Relaxed point defects in SnPb4Te5 (I4/mmm)

Each is one defect in a periodic cell, named by the atoms that it adds and removes. Nearby atoms may have rearranged, and its site needn't be the most stable one. Unless it was free, the lattice is the bulk crystal's, which may come from another functional.

One Te vacancy (Pb20Sn5Te24, charge +2), relaxed in r2SCAN+rVV10:
49
Lattice="9.1397 4.5698 0 4.5698 -9.1397 0 2.2849 2.2849 -16.1552" pbc="T T T"
Sn 6.786 -2.185 -16.151
Sn 11.6 -2.266 -16.111
Te 4.707 -0.125 -16.15
Te 6.839 -6.867 -12.966
Te 6.85 -2.273 -12.993
Te 11.448 -2.276 -13.014
Te 6.867 2.272 -12.988
Te 11.426 2.283 -13.002
Pb 9.146 -4.564 -12.909
Pb 4.567 0.012 -12.856
Pb 9.143 -0.002 -12.862
Pb 9.143 4.546 -12.854
Pb 13.721 0.022 -12.845
Te 9.139 -4.569 -9.861
Pb 6.836 -6.858 -9.768
Te 4.571 -4.576 -9.666
Pb 6.84 -2.259 -9.73
Pb 11.437 -2.274 -9.711
Te 4.553 0.007 -9.664
Te 9.146 -0.006 -9.676
Pb 6.87 2.259 -9.741
Pb 11.425 2.285 -9.718
Te 9.137 4.568 -9.665
Te 6.875 -2.293 -6.503
Te 11.429 -2.277 -6.498
Te 6.855 2.29 -6.499
Te 11.422 2.293 -6.487
Pb 9.164 -4.561 -6.394
Pb 4.557 -4.542 -6.422
Pb 4.586 -0.024 -6.432
Pb 9.14 0.004 -6.441
Pb 9.127 4.566 -6.449
Te 6.861 -6.85 -6.308
Pb 6.848 -6.857 -3.259
Pb 2.287 -2.278 -3.296
Pb 6.86 -2.29 -3.311
Pb 11.425 -2.259 -3.307
Pb 6.846 2.266 -3.319
Te 4.563 -4.554 -3.179
Te 9.157 -4.555 -3.201
Te 4.578 -0.006 -3.176
Te 9.143 0.001 -3.16
Te 9.117 4.56 -3.153
Sn 13.532 -4.578 -0.05
Te 11.334 -2.368 -0.007
Te 6.735 -2.165 -0.015
Sn 4.652 -0.111 -0.009
Sn 9.139 0.01 -0.003
Te 6.951 2.369 0

One Te vacancy (Pb20Sn5Te24, charge -2, atomic moments summing to 1 μB), relaxed in r2SCAN+rVV10:
49
Lattice="9.1397 4.5698 0 4.5698 -9.1397 0 2.2849 2.2849 -16.1552" pbc="T T T"
Pb 9.138 -4.569 -13.492
Te 6.896 -6.832 -13.023
Te 6.881 -2.3 -13.015
Te 11.42 -2.286 -13.009
Pb 4.59 0.021 -12.97
Pb 9.144 -0.002 -12.987
Pb 13.711 -0.027 -12.988
Te 6.864 2.32 -13.023
Te 11.438 2.295 -13.007
Pb 9.171 4.607 -12.991
Te 9.142 -4.568 -9.798
Pb 6.865 -2.306 -9.775
Pb 11.408 -2.306 -9.796
Pb 6.845 2.317 -9.769
Te 4.56 -4.572 -9.717
Te 4.583 -0.002 -9.72
Te 9.138 0.001 -9.727
Pb 11.433 2.29 -9.745
Te 9.146 4.572 -9.722
Pb 6.87 -6.843 -9.645
Te 6.857 -6.851 -6.476
Pb 9.113 -4.583 -6.545
Te 6.85 -2.287 -6.52
Te 11.42 -2.291 -6.513
Te 6.866 2.293 -6.521
Te 11.435 2.287 -6.507
Pb 4.582 -4.604 -6.414
Pb 4.558 0.044 -6.405
Pb 9.143 0.003 -6.449
Pb 9.177 4.606 -6.39
Te 9.094 -4.632 -3.253
Pb 11.384 -2.423 -3.267
Pb 2.37 -2.348 -3.254
Pb 6.766 -2.251 -3.273
Pb 6.883 2.392 -3.274
Te 4.576 -4.611 -3.21
Te 4.557 0.006 -3.221
Te 9.136 -0.012 -3.221
Te 9.169 4.599 -3.228
Pb 6.857 -6.863 -0.624
Sn 9.049 -4.643 -0.214
Sn 4.635 -9.041 -0.103
Sn 4.486 -4.604 -0.115
Sn 9.131 0.02 -0.097
Sn 4.647 0.073 -0.12
Te 2.296 -2.304 -0.038
Te 6.829 -2.269 -0.045
Te 11.402 -2.304 -0.042
Te 6.877 2.307 -0.05

One Te vacancy (Pb20Sn5Te24, charge +1, atomic moments summing to 0.4 μB), relaxed in r2SCAN+rVV10:
49
Lattice="9.1397 4.5698 0 4.5698 -9.1397 0 2.2849 2.2849 -16.1552" pbc="T T T"
Sn 6.799 -2.215 -16.149
Te 6.855 -6.843 -12.955
Pb 9.146 -4.558 -13.01
Te 6.856 -2.268 -12.99
Te 11.439 -2.28 -13.004
Te 6.865 2.29 -12.983
Te 11.429 2.293 -12.994
Pb 4.572 0.019 -12.888
Pb 9.141 0.004 -12.893
Pb 13.713 0.02 -12.886
Pb 9.146 4.569 -12.894
Te 9.138 -4.58 -9.849
Pb 6.844 -6.863 -9.707
Te 4.571 -4.577 -9.675
Pb 6.847 -2.274 -9.728
Pb 11.429 -2.285 -9.719
Te 4.557 0.001 -9.671
Te 9.145 -0.008 -9.681
Pb 6.87 2.268 -9.733
Pb 11.424 2.282 -9.716
Te 9.141 4.566 -9.672
Pb 9.154 -4.561 -6.458
Te 6.866 -2.288 -6.494
Te 11.423 -2.276 -6.493
Te 6.854 2.292 -6.49
Te 11.422 2.294 -6.484
Pb 4.554 -4.554 -6.426
Pb 4.578 -0.009 -6.434
Pb 9.136 0.008 -6.448
Pb 9.132 4.574 -6.443
Te 6.863 -6.845 -6.315
Pb 2.29 -2.284 -3.268
Pb 6.858 -2.3 -3.274
Pb 11.428 -2.277 -3.27
Pb 6.858 2.269 -3.277
Pb 6.854 -6.862 -3.155
Te 4.568 -4.568 -3.182
Te 9.148 -4.577 -3.212
Te 4.576 -0.012 -3.177
Te 9.143 -0.006 -3.17
Te 9.131 4.563 -3.159
Sn 9.204 -4.595 0
Sn 13.642 -4.535 -0.006
Te 2.371 -2.392 0.001
Te 11.36 -2.373 -0.007
Te 6.779 -2.181 -0.007
Sn 4.629 -0.072 -0.013
Sn 9.138 0.006 -0.002
Te 6.925 2.372 -0.001

One Te vacancy (Pb20Sn5Te24, charge -1, atomic moments summing to 0.5 μB), relaxed in r2SCAN+rVV10:
49
Lattice="9.1397 4.5698 0 4.5698 -9.1397 0 2.2849 2.2849 -16.1552" pbc="T T T"
Pb 9.159 -4.606 -13.72
Te 6.928 -6.823 -13.016
Te 6.91 -2.335 -13.024
Te 11.401 -2.307 -13.01
Pb 9.152 -0.014 -12.962
Te 6.837 2.343 -13.03
Te 11.441 2.287 -13.002
Pb 4.601 -0.006 -12.935
Pb 13.723 -0.024 -12.945
Pb 9.173 4.594 -12.945
Te 9.145 -4.567 -9.8
Pb 6.875 -2.307 -9.771
Pb 11.407 -2.307 -9.765
Te 4.56 -4.571 -9.705
Te 4.583 -0.001 -9.704
Te 9.139 0.003 -9.717
Pb 6.841 2.32 -9.747
Pb 11.431 2.296 -9.732
Te 9.146 4.576 -9.701
Pb 6.874 -6.839 -9.596
Pb 9.122 -4.561 -6.582
Te 6.849 -2.28 -6.512
Te 11.423 -2.284 -6.498
Pb 9.139 0.008 -6.452
Te 6.867 2.296 -6.511
Te 11.433 2.292 -6.498
Te 6.864 -6.843 -6.441
Pb 4.586 -4.593 -6.428
Pb 4.555 0.052 -6.421
Pb 9.174 4.61 -6.387
Pb 11.389 -2.411 -3.27
Pb 2.352 -2.346 -3.274
Pb 6.785 -2.268 -3.292
Pb 6.868 2.377 -3.269
Te 9.062 -4.678 -3.2
Te 4.548 -4.63 -3.201
Te 4.563 -0.001 -3.207
Te 9.132 -0.027 -3.202
Te 9.177 4.592 -3.182
Pb 6.839 -6.888 -1.081
Sn 9.085 -4.607 -0.153
Sn 4.524 -4.443 -0.113
Sn 9.101 0.042 -0.078
Sn 4.587 0.068 -0.105
Sn 4.582 -9.008 -0.014
Te 11.394 -2.406 -0.028
Te 2.293 -2.328 -0.022
Te 6.857 -2.261 -0.037
Te 6.908 2.335 -0.024

One Te vacancy (Pb20Sn5Te24, charge -3, atomic moments summing to 0.5 μB), relaxed in r2SCAN+rVV10:
49
Lattice="9.1397 4.5698 0 4.5698 -9.1397 0 2.2849 2.2849 -16.1552" pbc="T T T"
Pb 9.168 -4.594 -13.557
Te 6.906 -6.826 -13.006
Te 6.876 -2.294 -13.01
Te 11.423 -2.293 -12.991
Pb 4.61 -0.004 -13.021
Pb 9.149 -0.003 -13.043
Pb 13.725 -0.034 -13.035
Te 6.874 2.313 -13.013
Te 11.441 2.292 -12.999
Pb 9.183 4.611 -13.031
Te 9.139 -4.567 -9.768
Pb 6.874 -2.311 -9.801
Pb 11.401 -2.299 -9.789
Pb 6.831 2.323 -9.782
Pb 11.427 2.295 -9.753
Pb 6.87 -6.845 -9.656
Te 4.553 -4.568 -9.717
Te 4.577 -0.001 -9.722
Te 9.133 0.007 -9.732
Te 9.141 4.576 -9.721
Te 6.851 -6.854 -6.468
Pb 9.106 -4.579 -6.505
Te 6.847 -2.287 -6.517
Te 11.416 -2.292 -6.503
Te 6.865 2.292 -6.513
Te 11.427 2.285 -6.507
Pb 4.584 -4.603 -6.415
Pb 4.552 0.043 -6.394
Pb 9.135 0.003 -6.45
Pb 9.167 4.602 -6.377
Pb 6.788 -2.259 -3.259
Te 9.095 -4.66 -3.242
Te 4.526 -4.563 -3.232
Pb 11.375 -2.416 -3.229
Pb 2.338 -2.323 -3.228
Te 4.595 -0.029 -3.225
Te 9.136 -0.013 -3.235
Pb 6.879 2.398 -3.239
Te 9.158 4.63 -3.229
Pb 6.829 -6.848 -0.614
Sn 4.685 -4.711 -0.157
Sn 9 -4.59 -0.169
Te 6.922 -2.333 -0.053
Sn 0.112 0.038 -0.082
Sn 9.138 0.018 -0.095
Sn 4.435 0.218 -0.12
Te 2.245 -2.252 -0.033
Te 11.395 -2.316 -0.034
Te 6.909 2.282 -0.04

One Pb vacancy (Pb19Sn5Te25, charge -2), relaxed in r2SCAN+rVV10:
49
Lattice="9.1397 4.5698 0 4.5698 -9.1397 0 2.2849 2.2849 -16.1552" pbc="T T T"
Pb 9.139 -4.578 -13.073
Te 6.864 -6.854 -12.997
Te 6.85 -2.282 -12.981
Te 11.426 -2.288 -12.97
Te 6.871 2.283 -12.98
Te 11.432 2.282 -12.974
Pb 4.566 0.016 -12.928
Pb 9.142 -0.01 -12.944
Pb 13.722 -0.028 -12.933
Pb 9.149 4.582 -12.93
Te 4.56 -4.572 -9.675
Te 9.136 -4.574 -9.666
Pb 6.862 -2.301 -9.727
Pb 11.413 -2.297 -9.721
Te 4.578 -0.007 -9.677
Te 9.137 -0.002 -9.683
Pb 6.844 2.308 -9.719
Pb 11.426 2.29 -9.709
Te 9.138 4.571 -9.677
Pb 6.86 -6.852 -9.597
Te 6.858 -2.287 -6.481
Te 11.426 -2.295 -6.473
Te 6.876 2.279 -6.476
Te 11.439 2.282 -6.478
Te 6.863 -6.861 -6.434
Pb 4.6 -4.615 -6.362
Pb 9.121 -4.603 -6.381
Pb 4.561 0.028 -6.359
Pb 9.156 -0.011 -6.398
Pb 9.182 4.59 -6.334
Te 4.592 -4.581 -3.17
Te 9.112 -4.622 -3.174
Pb 11.404 -2.399 -3.217
Pb 2.372 -2.344 -3.221
Pb 6.782 -2.223 -3.23
Te 4.561 0.01 -3.178
Te 9.149 -0.001 -3.174
Pb 6.893 2.395 -3.227
Te 9.18 4.613 -3.175
Sn 4.598 -9.104 -0.086
Te 6.864 -6.857 -0.077
Sn 4.589 -4.593 -0.096
Sn 9.097 -4.585 -0.131
Sn 9.131 0.015 -0.056
Sn 4.536 0.058 -0.095
Te 2.293 -2.282 -0.001
Te 6.86 -2.296 -0.005
Te 11.422 -2.285 -0.001
Te 6.867 2.282 -0.001

One Pb vacancy (Pb19Sn5Te25, charge -1, atomic moments summing to 0.6 μB), relaxed in r2SCAN+rVV10:
49
Lattice="9.1397 4.5698 0 4.5698 -9.1397 0 2.2849 2.2849 -16.1552" pbc="T T T"
Te 13.712 -0.009 -16.15
Te 4.551 0.022 -16.147
Te 9.155 4.569 -16.145
Pb 9.138 -4.569 -13.099
Te 6.863 -6.851 -13.017
Te 6.854 -2.276 -12.978
Te 11.434 -2.28 -12.974
Te 6.864 2.291 -12.975
Te 11.433 2.286 -12.966
Pb 4.574 0.014 -12.903
Pb 9.146 -0.001 -12.925
Pb 13.718 -0.014 -12.913
Pb 9.146 4.581 -12.907
Te 4.561 -4.572 -9.663
Te 9.143 -4.573 -9.674
Pb 6.866 -2.301 -9.727
Pb 11.414 -2.299 -9.718
Te 4.579 -0.009 -9.665
Te 9.142 -0.002 -9.68
Pb 6.85 2.298 -9.715
Pb 11.433 2.289 -9.703
Te 9.142 4.574 -9.658
Pb 6.86 -6.847 -9.589
Te 6.851 -2.289 -6.465
Te 11.418 -2.297 -6.458
Te 6.871 2.285 -6.456
Te 11.429 2.279 -6.456
Te 6.858 -6.859 -6.434
Pb 4.596 -4.609 -6.397
Pb 9.114 -4.589 -6.441
Pb 4.556 0.036 -6.381
Pb 9.143 -0.002 -6.421
Pb 9.176 4.589 -6.37
Te 4.557 -4.582 -3.154
Pb 11.394 -2.401 -3.232
Pb 2.372 -2.335 -3.231
Pb 6.797 -2.254 -3.244
Te 4.605 -0.022 -3.166
Te 9.148 -0.009 -3.163
Pb 6.91 2.389 -3.235
Te 9.122 -4.648 -3.146
Te 9.169 4.627 -3.148
Sn 4.596 -9.091 -0.087
Te 6.845 -6.856 -0.118
Sn 4.581 -4.562 -0.117
Sn 9.089 -4.607 -0.143
Sn 4.556 0.032 -0.109
Sn 9.139 0.016 -0.056
Te 6.886 -2.314 0.001

One Sn vacancy (Pb20Sn4Te25, charge -2), relaxed in r2SCAN+rVV10:
49
Lattice="9.1397 4.5698 0 4.5698 -9.1397 0 2.2849 2.2849 -16.1552" pbc="T T T"
Sn 11.401 -2.416 -16.153
Sn 11.501 2.195 -16.153
Te 13.664 0.091 -16.15
Te 6.861 -6.849 -12.996
Pb 9.112 -4.596 -13.032
Te 6.85 -2.28 -12.964
Te 11.417 -2.283 -12.965
Pb 4.558 0.035 -13.004
Pb 9.14 0.004 -12.988
Pb 13.73 -0.024 -12.999
Te 6.865 2.297 -12.964
Te 11.432 2.283 -12.966
Pb 9.171 4.603 -13.004
Pb 6.853 -6.857 -9.827
Te 4.566 -4.563 -9.699
Te 9.138 -4.567 -9.702
Pb 6.855 -2.282 -9.721
Pb 11.433 -2.307 -9.714
Te 4.58 0.007 -9.704
Te 9.145 0.005 -9.699
Pb 6.869 2.302 -9.714
Pb 11.421 2.3 -9.717
Te 9.143 4.577 -9.719
Te 6.855 -2.288 -6.464
Te 11.418 -2.288 -6.457
Te 6.863 2.285 -6.461
Te 11.434 2.281 -6.464
Te 6.854 -6.86 -6.442
Pb 4.577 -4.581 -6.443
Pb 9.13 -4.585 -6.446
Pb 4.567 0.026 -6.442
Pb 9.144 0 -6.439
Pb 9.146 4.575 -6.334
Pb 6.83 -6.886 -3.154
Te 4.566 -4.566 -3.196
Te 9.133 -4.578 -3.199
Pb 2.269 -2.257 -3.16
Pb 6.859 -2.285 -3.169
Pb 11.44 -2.318 -3.151
Te 4.58 -0.001 -3.197
Te 9.149 0 -3.2
Te 9.141 4.568 -3.168
Pb 6.885 2.315 -3.127
Te 6.91 -6.873 -0.002
Sn 4.492 -4.472 -0.005
Te 2.335 -2.366 -0.011
Te 6.857 -2.283 -0.002
Sn 4.594 0.139 -0.007
Te 6.803 2.308 -0.001

One Sn vacancy (Pb20Sn4Te25, charge -1, atomic moments summing to 0.6 μB), relaxed in r2SCAN+rVV10:
49
Lattice="9.1397 4.5698 0 4.5698 -9.1397 0 2.2849 2.2849 -16.1552" pbc="T T T"
Te 9.299 -4.616 -16.153
Sn 11.374 -2.376 -16.151
Te 6.864 -6.847 -13.031
Pb 9.117 -4.583 -12.989
Te 6.86 -2.288 -12.972
Te 11.417 -2.282 -12.975
Pb 4.552 0.04 -12.965
Pb 9.143 0.006 -12.952
Pb 13.733 -0.029 -12.957
Te 6.867 2.292 -12.99
Te 11.427 2.291 -12.973
Pb 9.172 4.595 -12.958
Pb 6.854 -6.857 -9.838
Te 4.566 -4.564 -9.697
Te 9.14 -4.569 -9.691
Pb 6.855 -2.283 -9.72
Pb 11.436 -2.305 -9.706
Te 4.582 0.007 -9.696
Te 9.148 0.005 -9.694
Pb 6.873 2.297 -9.705
Pb 11.425 2.298 -9.714
Te 9.144 4.576 -9.706
Te 6.856 -6.857 -6.457
Pb 9.125 -4.58 -6.455
Te 6.852 -2.287 -6.471
Te 11.415 -2.289 -6.464
Pb 4.563 0.024 -6.452
Te 6.86 2.287 -6.472
Te 11.434 2.284 -6.467
Pb 4.573 -4.58 -6.445
Pb 9.144 0.002 -6.442
Pb 9.145 4.577 -6.322
Pb 6.828 -6.876 -3.202
Te 4.57 -4.573 -3.186
Te 9.133 -4.572 -3.173
Pb 2.265 -2.253 -3.203
Pb 6.855 -2.288 -3.209
Pb 11.445 -2.321 -3.193
Te 4.581 -0.002 -3.183
Te 9.138 0.007 -3.19
Pb 6.879 2.301 -3.17
Te 9.135 4.565 -3.13
Sn 4.452 -4.496 0.001
Te 2.373 -2.361 -0.003
Te 6.86 -2.284 -0.003
Te 11.338 -2.197 -0.001
Sn 9.253 -0.067 -0.003
Sn 4.626 0.095 -0.006
Te 6.705 2.333 -0.005

One interstitial Te atom (Pb20Sn5Te26, charge -2), loosely relaxed in r2SCAN+rVV10:
51
Lattice="9.1397 4.5698 0 4.5698 -9.1397 0 2.2849 2.2849 -16.1552" pbc="T T T"
Te 9.117 -4.478 -16.15
Te 4.601 0.069 -16.076
Te 9.201 2.164 -14.83
Te 11.446 -2.325 -13.053
Te 6.849 -6.905 -12.993
Te 6.806 -2.212 -13.032
Pb 9.037 -4.562 -12.887
Pb 13.756 -0.028 -12.893
Pb 9.121 4.49 -12.901
Pb 9.225 -0.081 -12.831
Pb 4.564 0.01 -12.835
Te 6.573 2.415 -12.716
Te 11.675 2.196 -12.58
Pb 11.432 -2.274 -9.767
Pb 6.848 -2.247 -9.755
Pb 6.851 -6.871 -9.743
Te 4.606 -4.595 -9.655
Te 9.108 -4.515 -9.702
Pb 6.809 2.326 -9.66
Te 4.567 0.02 -9.61
Te 9.151 0.04 -9.619
Pb 11.49 2.275 -9.57
Te 9.145 4.568 -9.615
Te 6.856 -2.266 -6.575
Te 6.857 -6.854 -6.472
Pb 9.132 -4.56 -6.478
Te 11.426 -2.274 -6.501
Te 6.843 2.309 -6.451
Pb 4.578 -4.574 -6.432
Pb 4.573 0 -6.382
Pb 9.128 0.032 -6.437
Pb 9.143 4.569 -6.439
Te 11.437 2.292 -6.323
Te 9.139 -4.577 -3.303
Pb 6.848 -2.366 -3.306
Pb 6.853 -6.851 -3.195
Te 4.514 -4.599 -3.23
Pb 11.418 -2.299 -3.232
Te 4.574 0.005 -3.165
Te 9.121 -0.037 -3.207
Pb 6.838 2.347 -3.22
Te 9.177 4.584 -3.183
Pb 2.285 -2.276 -3.141
Te 6.795 -2.79 -0.384
Sn 9.426 0.023 -0.151
Te 6.889 2.73 -0.25
Sn 9.144 -4.557 -0.095
Sn 4.341 0.094 -0.055
Sn 4.552 -9.078 -0.015
Sn 4.563 -4.621 -0.015
Te 11.391 -2.323 -0.006

One interstitial Te atom (Pb20Sn5Te26, charge -1, atomic moments summing to 0.5 μB), loosely relaxed in r2SCAN+rVV10:
51
Lattice="9.1397 4.5698 0 4.5698 -9.1397 0 2.2849 2.2849 -16.1552" pbc="T T T"
Te 8.973 -4.431 -16.11
Sn 11.589 -2.41 -16.143
Sn 6.692 -2.334 -16.126
Te 4.668 0.239 -16.096
Te 9.073 1.507 -15.072
Pb 9.209 4.353 -13.07
Te 6.82 -6.861 -12.966
Te 11.503 -2.354 -12.987
Te 6.822 -2.169 -13.023
Pb 9.045 -4.567 -12.862
Pb 4.588 0.048 -12.884
Pb 13.735 -0.038 -12.91
Te 6.65 2.453 -12.795
Te 11.605 2.274 -12.717
Pb 9.298 -0.209 -12.621
Pb 6.823 -6.809 -9.739
Te 4.569 -4.523 -9.677
Te 9.103 -4.479 -9.676
Pb 6.826 -2.213 -9.743
Pb 11.437 -2.245 -9.682
Pb 6.798 2.385 -9.694
Te 9.127 4.621 -9.702
Te 4.551 0.077 -9.635
Pb 11.448 2.348 -9.624
Te 9.131 0.089 -9.483
Te 6.852 -2.269 -6.599
Te 6.86 -6.843 -6.451
Te 11.434 -2.275 -6.46
Pb 9.152 4.578 -6.477
Pb 4.571 -4.568 -6.437
Pb 9.157 -4.574 -6.429
Pb 4.573 0.013 -6.435
Pb 9.15 0.025 -6.36
Te 6.859 2.304 -6.432
Te 11.438 2.302 -6.365
Pb 6.85 -2.266 -3.417
Te 9.187 -4.603 -3.257
Pb 6.868 2.336 -3.251
Pb 6.82 -6.791 -3.191
Te 4.518 -4.567 -3.246
Pb 11.422 -2.279 -3.199
Pb 2.279 -2.234 -3.176
Te 4.587 0.012 -3.154
Te 9.165 4.598 -3.188
Te 9.137 -0.027 -3.085
Te 6.885 -3.107 -0.548
Sn 4.301 0.27 -0.084
Te 7.064 2.477 -0.105
Sn 4.561 -9.038 -0.009
Te 11.286 -2.309 -0.001
Sn 9.325 0.216 -0.035

One interstitial Pb atom (Pb21Sn5Te25, charge +4), relaxed in r2SCAN+rVV10:
51
Lattice="9.1397 4.5698 0 4.5698 -9.1397 0 2.2849 2.2849 -16.1552" pbc="T T T"
Sn 6.811 -2.485 -16.153
Sn 6.922 -6.709 -16.081
Te 9.208 -4.503 -16.118
Te 4.567 0.031 -16.147
Te 13.64 -0.04 -16.123
Pb 9.183 2.341 -14.871
Te 6.906 -6.84 -12.989
Te 6.842 -2.335 -13.038
Te 11.433 -2.291 -12.945
Pb 4.618 -0.02 -12.91
Pb 9.19 -4.577 -12.796
Pb 13.71 -0.031 -12.798
Te 6.86 2.274 -12.794
Te 11.477 2.283 -12.809
Pb 9.136 -0.223 -12.611
Pb 9.156 4.79 -12.526
Te 4.583 0.028 -9.703
Pb 6.893 -6.804 -9.619
Te 4.569 -4.558 -9.631
Te 9.151 -4.537 -9.616
Pb 6.827 -2.281 -9.598
Pb 11.423 -2.263 -9.606
Te 9.134 0.015 -9.59
Pb 6.856 2.34 -9.588
Pb 11.431 2.308 -9.636
Te 9.163 4.614 -9.534
Pb 4.57 -0.011 -6.571
Pb 9.137 -0.019 -6.452
Te 6.841 -6.864 -6.446
Pb 4.561 -4.581 -6.431
Pb 9.143 -4.592 -6.41
Te 6.849 -2.292 -6.445
Te 11.423 -2.298 -6.428
Te 6.845 2.265 -6.394
Te 11.416 2.273 -6.439
Pb 9.135 4.557 -6.309
Pb 2.274 -2.306 -3.354
Pb 6.797 -6.82 -3.314
Pb 11.451 -2.377 -3.311
Pb 6.821 -2.349 -3.222
Te 4.521 0.009 -3.208
Te 9.129 -0.038 -3.156
Pb 6.828 2.323 -3.21
Te 4.503 -4.585 -3.103
Te 9.107 -4.572 -3.093
Te 9.172 4.556 -3.074
Sn 4.189 0.007 -0.369
Sn 9.577 0.024 -0.345
Sn 9.091 -4.532 0.001
Te 6.557 -2.662 -0.04
Te 7.025 2.762 -0.031

One interstitial Pb atom (Pb21Sn5Te25, charge +2), loosely relaxed in r2SCAN+rVV10:
51
Lattice="9.1397 4.5698 0 4.5698 -9.1397 0 2.2849 2.2849 -16.1552" pbc="T T T"
Sn 2.343 2.238 -16.146
Pb 9.165 2.268 -14.797
Te 6.883 -6.859 -12.965
Te 6.832 -2.285 -12.99
Te 11.422 -2.284 -12.963
Pb 9.117 -4.561 -12.873
Pb 4.586 0.001 -12.906
Pb 13.742 -0.017 -12.88
Te 11.563 2.233 -12.784
Te 6.746 2.34 -12.805
Pb 9.143 -0.234 -12.633
Pb 9.132 4.79 -12.612
Pb 6.884 -6.823 -9.68
Te 4.564 -4.578 -9.664
Te 9.129 -4.542 -9.68
Pb 6.812 -2.287 -9.69
Te 4.57 0.018 -9.689
Pb 11.457 2.282 -9.657
Pb 11.426 -2.286 -9.648
Te 9.134 -0.001 -9.624
Pb 6.826 2.334 -9.646
Te 9.152 4.593 -9.6
Te 6.853 -6.858 -6.47
Pb 4.581 -4.569 -6.45
Pb 9.141 -4.577 -6.459
Te 6.855 -2.284 -6.511
Te 11.425 -2.29 -6.456
Pb 4.572 0.005 -6.542
Pb 9.148 -0.012 -6.447
Te 6.864 2.276 -6.449
Te 11.419 2.282 -6.432
Pb 9.14 4.56 -6.35
Pb 6.817 -6.802 -3.3
Pb 2.289 -2.284 -3.333
Pb 6.834 -2.301 -3.292
Pb 11.46 -2.332 -3.293
Pb 6.834 2.322 -3.268
Te 4.543 -4.559 -3.17
Te 9.128 -4.553 -3.206
Te 4.532 0.034 -3.202
Te 9.159 -0.021 -3.183
Te 9.156 4.564 -3.139
Sn 9.549 -0.122 -0.298
Sn 4.177 0.149 -0.307
Te 6.816 -2.608 -0.183
Sn 9.136 -4.568 -0.075
Te 6.858 2.596 -0.143
Te 6.851 -6.81 -0.012
Sn 4.511 -4.541 -0.038
Te 2.285 -2.282 -0.008
Te 11.4 -2.334 -0.014

One interstitial Pb atom (Pb21Sn5Te25, charge +3, atomic moments summing to 0.6 μB), loosely relaxed in r2SCAN+rVV10:
51
Lattice="9.1397 4.5698 0 4.5698 -9.1397 0 2.2849 2.2849 -16.1552" pbc="T T T"
Sn 2.342 2.303 -16.139
Pb 9.169 2.306 -14.814
Te 6.891 -6.863 -12.984
Te 6.842 -2.306 -13.024
Te 11.426 -2.291 -12.962
Pb 9.147 -4.565 -12.876
Pb 4.598 -0.012 -12.91
Pb 13.729 -0.033 -12.867
Te 6.792 2.293 -12.816
Te 11.53 2.254 -12.812
Pb 9.143 -0.238 -12.615
Pb 9.14 4.798 -12.575
Pb 6.89 -6.814 -9.665
Te 4.563 -4.571 -9.669
Te 9.138 -4.537 -9.678
Pb 6.815 -2.286 -9.661
Te 4.576 0.023 -9.702
Pb 11.45 2.289 -9.657
Pb 11.421 -2.274 -9.638
Te 9.133 0.005 -9.613
Pb 6.835 2.34 -9.636
Te 9.157 4.601 -9.586
Pb 4.569 0.004 -6.565
Te 6.852 -6.859 -6.474
Pb 4.573 -4.57 -6.462
Pb 9.138 -4.576 -6.452
Te 6.851 -2.285 -6.492
Te 11.425 -2.29 -6.454
Pb 9.149 -0.017 -6.453
Te 6.86 2.269 -6.455
Te 11.422 2.281 -6.451
Pb 9.141 4.566 -6.339
Pb 2.29 -2.291 -3.352
Pb 6.806 -6.806 -3.319
Pb 11.462 -2.352 -3.309
Pb 6.845 -2.313 -3.277
Pb 6.829 2.323 -3.282
Te 4.53 -4.563 -3.163
Te 9.124 -4.561 -3.182
Te 4.533 0.024 -3.215
Te 9.156 -0.025 -3.184
Te 9.169 4.553 -3.128
Sn 9.575 -0.074 -0.329
Sn 4.163 0.129 -0.345
Te 6.709 -2.598 -0.12
Te 6.913 2.63 -0.132
Te 6.845 -6.81 -0.014
Sn 4.489 -4.6 -0.045
Sn 9.111 -4.562 -0.048
Te 2.306 -2.291 -0.01
Te 11.398 -2.341 -0.011

One interstitial Pb atom (Pb21Sn5Te25, charge +1, atomic moments summing to 0.5 μB), loosely relaxed in r2SCAN+rVV10:
51
Lattice="9.1397 4.5698 0 4.5698 -9.1397 0 2.2849 2.2849 -16.1552" pbc="T T T"
Te 9.121 -4.552 -16.152
Sn 6.769 -2.224 -16.149
Te 4.64 0.045 -16.121
Sn 2.311 2.267 -16.113
Pb 9.505 2.18 -14.942
Te 6.873 -6.875 -12.955
Te 6.839 -2.277 -12.982
Te 11.405 -2.272 -12.972
Pb 9.123 -4.584 -12.862
Pb 4.598 0.029 -12.857
Pb 13.741 -0.031 -12.88
Te 6.771 2.359 -12.851
Pb 9.094 -0.15 -12.674
Te 11.619 2.252 -12.706
Pb 9.089 4.72 -12.718
Pb 6.838 -6.823 -9.674
Te 4.542 -4.568 -9.665
Te 9.096 -4.526 -9.68
Pb 6.789 -2.272 -9.695
Pb 11.4 -2.268 -9.679
Te 4.544 0.033 -9.655
Pb 6.776 2.35 -9.695
Te 9.107 0.02 -9.645
Pb 11.422 2.304 -9.614
Te 9.114 4.6 -9.644
Te 6.837 -6.854 -6.463
Te 6.838 -2.281 -6.529
Te 11.409 -2.28 -6.473
Pb 4.558 0.01 -6.468
Te 6.835 2.294 -6.466
Pb 4.558 -4.565 -6.431
Pb 9.124 -4.567 -6.443
Pb 9.102 0.012 -6.45
Te 11.408 2.287 -6.389
Pb 9.121 4.57 -6.368
Pb 6.817 -6.828 -3.263
Pb 2.29 -2.277 -3.27
Pb 6.822 -2.314 -3.303
Pb 11.447 -2.334 -3.289
Te 9.123 -0.021 -3.25
Pb 6.822 2.323 -3.282
Te 4.536 -4.584 -3.176
Te 9.121 -4.573 -3.218
Te 4.544 0.013 -3.169
Te 9.145 4.553 -3.154
Sn 9.715 -0.093 -0.38
Te 6.802 -2.693 -0.242
Sn 4.269 0.21 -0.168
Sn 9.137 -4.583 -0.053
Te 6.838 2.542 -0.141
Te 11.472 -2.432 -0.012
